Relaxed structures: P63/mcm Ti5Si3(10-10) on Pca21 HfO2(110)

1 cell of Ti5Si3(10-10) on 1 of HfO2(110), with [0001] along [001]; the film is strained by −1.3% and −2.7% in the plane and +1.5% along its normal. The learned potential PET-MAD placed the film on the substrate, for up to three pairs of terminations. DFT then relaxed up to 6 Å on each side of the interface, with the rest of the substrate held and the rest of the film rigid, and the same atoms of each slab alone.

The interface (20 Hf, 40 O, 12 Si and 20 Ti atoms), relaxed in r2SCAN+rVV10:
92
Lattice="5.0371 0 0 0 7.2403 0 0 0 43.2" pbc="T T F"
O 1.214 3.314 6.829
O 3.401 0.472 6.861
O 3.82 3.242 7.005
Hf 4.978 1.577 7.306
Hf 0.032 4.904 7.272
O 0.848 6.813 7.352
O 3.265 5.319 8.164
Hf 2.527 3.36 8.582
Hf 2.541 7.155 8.604
O 1.272 1.675 8.931
O 3.815 1.631 9.04
O 0.751 4.509 9.032
O 1.259 6.786 10.405
O 3.223 3.944 10.453
O 3.778 6.698 10.546
Hf 0.021 1.244 10.718
Hf 5.015 5.037 10.865
O 0.703 3.073 11.314
O 3.213 1.577 11.758
Hf 2.522 6.875 12.265
Hf 2.522 3.377 12.392
O 1.261 5.201 12.538
O 0.694 0.687 12.613
O 3.779 5.086 12.648
O 3.213 0.195 14.089
O 1.261 3.036 14.054
O 3.779 2.921 14.164
Hf 0.003 4.745 14.309
Hf 0.003 1.247 14.437
O 0.694 6.545 14.943
O 3.213 5.05 15.376
Hf 2.522 3.107 15.882
Hf 2.522 6.85 16.009
O 1.261 1.434 16.155
O 0.694 4.16 16.23
O 3.779 1.319 16.265
O 3.213 3.668 17.706
O 1.261 6.509 17.671
O 3.779 6.394 17.781
Hf 0.003 0.978 17.927
Hf 0.003 4.721 18.054
O 0.686 2.781 18.566
O 3.212 1.294 18.948
Hf 2.506 6.58 19.452
Hf 2.515 3.064 19.645
O 1.261 4.904 19.765
O 0.75 0.452 19.869
O 3.777 4.772 19.92
O 3.341 7.147 21.191
O 3.782 2.631 21.387
O 1.285 2.793 21.374
Hf 5.029 4.383 21.562
Hf 0 1.005 21.723
O 0.645 6.206 22.131
O 3.379 4.725 22.843
Hf 2.47 6.519 22.912
Hf 2.534 2.804 23.295
O 1.303 1.083 23.381
O 3.763 1.045 23.512
O 0.714 3.871 23.736
Ti 0.072 2.042 24.954
Ti 3.922 4.775 25.092
Ti 2.587 0.388 25.233
Ti 1.366 4.807 25.487
Si 2.713 2.724 26.012
Si 0.039 6.926 25.979
Si 0.054 3.403 27.219
Si 2.731 6.168 27.304
Ti 1.362 1.167 27.681
Ti 3.878 1.194 27.719
Ti 2.589 3.894 28.278
Ti 0.168 5.691 28.285
Ti 0.08 3.061 29.828
Si 0.126 0.419 29.854
Si 2.599 1.934 29.857
Ti 2.645 6.533 29.853
Ti 2.625 3.874 31.497
Ti 0.101 5.725 31.502
Ti 1.362 1.178 31.991
Ti 3.882 1.18 31.991
Si 0.106 3.386 32.415
Si 2.623 6.212 32.414
Si 2.621 2.576 33.786
Si 0.102 7.022 33.789
Ti 1.363 4.8 34.213
Ti 3.882 4.798 34.218
Ti 2.62 0.241 34.767
Ti 0.104 2.117 34.764
Ti 2.624 2.934 36.238
Ti 0.1 6.669 36.24
Si 0.109 4.058 36.39
Si 2.616 5.543 36.39

The strained slab of P63/mcm Ti5Si3(10-10) alone (12 Si and 20 Ti atoms), relaxed in r2SCAN+rVV10:
32
Lattice="5.0371 0 0 0 7.2403 0 0 0 25.6" pbc="T T F"
Ti 2.625 0.216 7.142
Ti 0.1 2.243 7.143
Ti 1.362 4.85 7.519
Ti 3.881 4.85 7.529
Si 2.618 2.632 7.913
Si 0.107 7.068 7.916
Si 0.106 3.466 9.37
Si 2.618 6.235 9.369
Ti 1.362 1.231 9.729
Ti 3.881 1.23 9.725
Ti 2.623 3.919 10.285
Ti 0.101 5.782 10.287
Si 0.102 0.476 11.9
Si 2.623 1.987 11.899
Ti 0.104 3.105 11.899
Ti 2.62 6.598 11.899
Ti 2.624 3.927 13.545
Ti 0.101 5.779 13.55
Ti 1.362 1.232 14.039
Ti 3.881 1.233 14.039
Si 0.106 3.439 14.463
Si 2.623 6.265 14.462
Si 2.621 2.629 15.835
Si 0.102 7.076 15.838
Ti 1.363 4.854 16.261
Ti 3.881 4.852 16.266
Ti 2.62 0.295 16.815
Ti 0.103 2.171 16.812
Ti 2.624 2.987 18.286
Ti 0.099 6.722 18.288
Si 0.108 4.111 18.438
Si 2.615 5.597 18.438

The interface (20 Hf, 40 O, 12 Si and 20 Ti atoms), relaxed in r2SCAN+rVV10:
92
Lattice="5.0371 0 0 0 7.2403 0 0 0 44.8" pbc="T T F"
O 2.795 5.448 7.218
Hf 2.341 3.586 7.984
O 1.345 1.646 8.104
O 3.802 1.599 8.102
Hf 2.594 7.216 8.151
O 0.573 4.338 8.263
O 1.236 6.777 9.605
Hf 0.006 1.331 9.727
O 3.14 4.017 9.689
O 3.785 6.713 9.758
Hf 0.004 5.002 10.045
O 0.665 3.06 10.566
O 3.188 1.602 10.921
Hf 2.492 6.926 11.503
Hf 2.506 3.368 11.634
O 0.689 0.696 11.81
O 1.266 5.207 11.757
O 3.778 5.075 11.859
O 3.213 0.195 13.307
O 1.261 3.036 13.272
O 3.779 2.921 13.382
Hf 0.003 4.745 13.528
Hf 0.003 1.247 13.655
O 0.694 6.545 14.162
O 3.213 5.05 14.594
Hf 2.522 3.107 15.1
Hf 2.522 6.85 15.228
O 1.261 1.434 15.373
O 0.694 4.16 15.448
O 3.779 1.319 15.484
O 3.213 3.668 16.924
O 1.261 6.509 16.889
O 3.779 6.394 16.999
Hf 0.003 0.978 17.145
Hf 0.003 4.721 17.273
O 0.694 2.778 17.779
O 3.213 1.283 18.211
Hf 2.522 6.581 18.717
Hf 2.522 3.083 18.845
O 1.261 4.907 18.991
O 0.694 0.393 19.066
O 3.779 4.792 19.101
O 1.255 2.755 20.492
O 3.763 2.639 20.629
O 3.204 7.112 20.552
Hf 0 4.45 20.762
Hf 5.012 0.959 20.852
O 0.658 6.249 21.45
O 3.225 4.765 21.885
Hf 2.495 2.846 22.381
O 1.294 1.133 22.511
Hf 2.501 6.533 22.529
O 3.736 1.049 22.723
O 0.674 3.849 22.658
Hf 0.069 0.543 24.144
O 1.232 6.153 24.222
O 3.069 3.429 24.265
O 3.731 6.213 24.328
Hf 4.914 4.411 24.473
O 0.61 2.449 24.886
Ti 2.277 3.486 26.118
Ti 3.577 6.414 26.425
Ti 4.847 1.823 26.559
Ti 1.062 6.299 26.695
Si 2.334 1.234 27.224
Si 4.724 4.224 27.227
Si 2.406 4.902 28.442
Si 4.83 0.415 28.62
Ti 1.049 2.708 28.929
Ti 3.575 2.676 29.015
Ti 4.884 5.372 29.528
Ti 2.309 7.193 29.523
Ti 4.819 0.786 31.138
Si 2.29 1.912 31.12
Si 4.866 3.434 31.126
Ti 2.341 4.557 31.085
Ti 4.84 5.367 32.765
Ti 2.316 7.218 32.771
Ti 1.06 2.672 33.259
Ti 3.577 2.671 33.26
Si 4.839 0.464 33.683
Si 2.321 4.879 33.683
Si 2.317 1.275 35.058
Si 4.836 4.069 35.055
Ti 1.06 6.291 35.487
Ti 3.578 6.293 35.482
Ti 4.835 1.734 36.035
Ti 2.319 3.61 36.032
Ti 2.315 0.921 37.509
Ti 4.839 4.427 37.507
Si 2.324 5.551 37.659
Si 4.831 7.036 37.658

The interface (20 Hf, 40 O, 12 Si and 20 Ti atoms), relaxed in r2SCAN+rVV10:
92
Lattice="5.0371 0 0 0 7.2403 0 0 0 43.2" pbc="T T F"
O 3.401 0.472 6.632
O 1.214 3.314 6.6
O 3.82 3.242 6.776
Hf 0.032 4.904 7.043
Hf 4.978 1.577 7.077
O 0.848 6.813 7.123
O 3.265 5.319 7.934
Hf 2.527 3.36 8.353
Hf 2.541 7.155 8.376
O 1.272 1.675 8.701
O 3.815 1.631 8.811
O 0.751 4.509 8.803
O 3.223 3.944 10.224
O 1.259 6.786 10.176
O 3.778 6.698 10.317
Hf 0.021 1.244 10.489
Hf 5.015 5.037 10.636
O 0.703 3.073 11.085
O 3.213 1.577 11.53
Hf 2.522 6.875 12.036
Hf 2.522 3.377 12.163
O 1.261 5.201 12.309
O 0.694 0.687 12.384
O 3.779 5.086 12.419
O 1.261 3.036 13.825
O 3.213 0.195 13.86
O 3.779 2.921 13.935
Hf 0.003 4.745 14.081
Hf 0.003 1.247 14.208
O 0.694 6.545 14.714
O 3.213 5.05 15.147
Hf 2.522 3.107 15.653
Hf 2.522 6.85 15.781
O 1.261 1.434 15.926
O 3.779 1.319 16.036
O 0.694 4.16 16.001
O 1.261 6.509 17.442
O 3.213 3.668 17.477
O 3.779 6.394 17.552
Hf 0.003 0.978 17.698
Hf 0.003 4.721 17.825
O 0.697 2.772 18.328
O 3.233 1.281 18.787
Hf 2.522 6.563 19.265
Hf 2.499 3.082 19.408
O 1.256 4.926 19.518
O 0.737 0.418 19.634
O 3.785 4.761 19.672
O 1.233 2.85 21.077
O 3.237 7.059 21.104
O 3.74 2.571 21.192
Hf 4.991 0.931 21.412
Hf 4.968 4.435 21.373
O 0.637 6.183 21.971
O 3.201 4.697 22.422
O 1.31 1.115 22.829
Hf 2.461 2.76 22.892
Hf 2.412 6.552 22.956
O 0.778 3.833 23.446
O 3.689 1.052 23.457
Ti 0.863 4.251 25.299
Ti 3.638 0.772 25.383
Si 3.369 5.427 25.399
Si 1.131 6.838 25.436
Ti 1.007 1.574 27.02
Ti 3.484 3.427 26.961
Ti 4.766 6.126 27.505
Ti 2.255 6.117 27.606
Si 3.535 1.103 27.941
Si 0.956 3.91 27.913
Si 0.97 0.299 29.339
Si 3.54 4.701 29.331
Ti 2.249 2.509 29.729
Ti 4.773 2.504 29.749
Ti 1.002 5.198 30.259
Ti 3.502 7.044 30.264
Ti 0.99 0.594 31.897
Si 3.51 1.752 31.896
Si 0.993 3.255 31.896
Ti 3.513 4.412 31.897
Ti 0.993 5.189 33.507
Ti 3.511 7.053 33.503
Ti 2.251 2.504 34.066
Ti 4.771 2.501 34.067
Si 0.994 0.272 34.42
Si 3.514 4.733 34.42
Si 3.508 1.095 35.908
Si 0.991 3.907 35.915
Ti 2.25 6.122 36.219
Ti 4.77 6.124 36.221
Ti 0.989 1.513 36.648
Ti 3.51 3.49 36.646

The strained slab of P63/mcm Ti5Si3(10-10) alone (12 Si and 20 Ti atoms), relaxed in r2SCAN+rVV10:
32
Lattice="5.0371 0 0 0 7.2403 0 0 0 25.6" pbc="T T F"
Si 3.426 5.386 7.133
Si 1.101 6.872 7.133
Ti 3.568 0.762 7.289
Ti 0.959 4.256 7.289
Ti 1.013 1.576 8.786
Ti 3.514 3.441 8.786
Ti 2.264 6.129 9.339
Ti 4.782 6.129 9.272
Si 3.535 1.109 9.756
Si 0.993 3.909 9.757
Si 0.988 0.298 11.124
Si 3.538 4.72 11.124
Ti 2.264 2.508 11.543
Ti 4.782 2.509 11.551
Ti 1.01 5.208 12.061
Ti 3.517 7.05 12.06
Ti 1.002 0.599 13.694
Si 3.522 1.757 13.693
Si 1.005 3.26 13.692
Ti 3.526 4.418 13.694
Ti 1.005 5.194 15.303
Ti 3.523 7.058 15.3
Ti 2.264 2.509 15.863
Ti 4.783 2.506 15.864
Si 1.006 0.277 16.216
Si 3.526 4.738 16.217
Si 3.521 1.1 17.705
Si 1.004 3.912 17.712
Ti 2.263 6.127 18.015
Ti 4.782 6.13 18.017
Ti 1.002 1.518 18.445
Ti 3.522 3.495 18.443
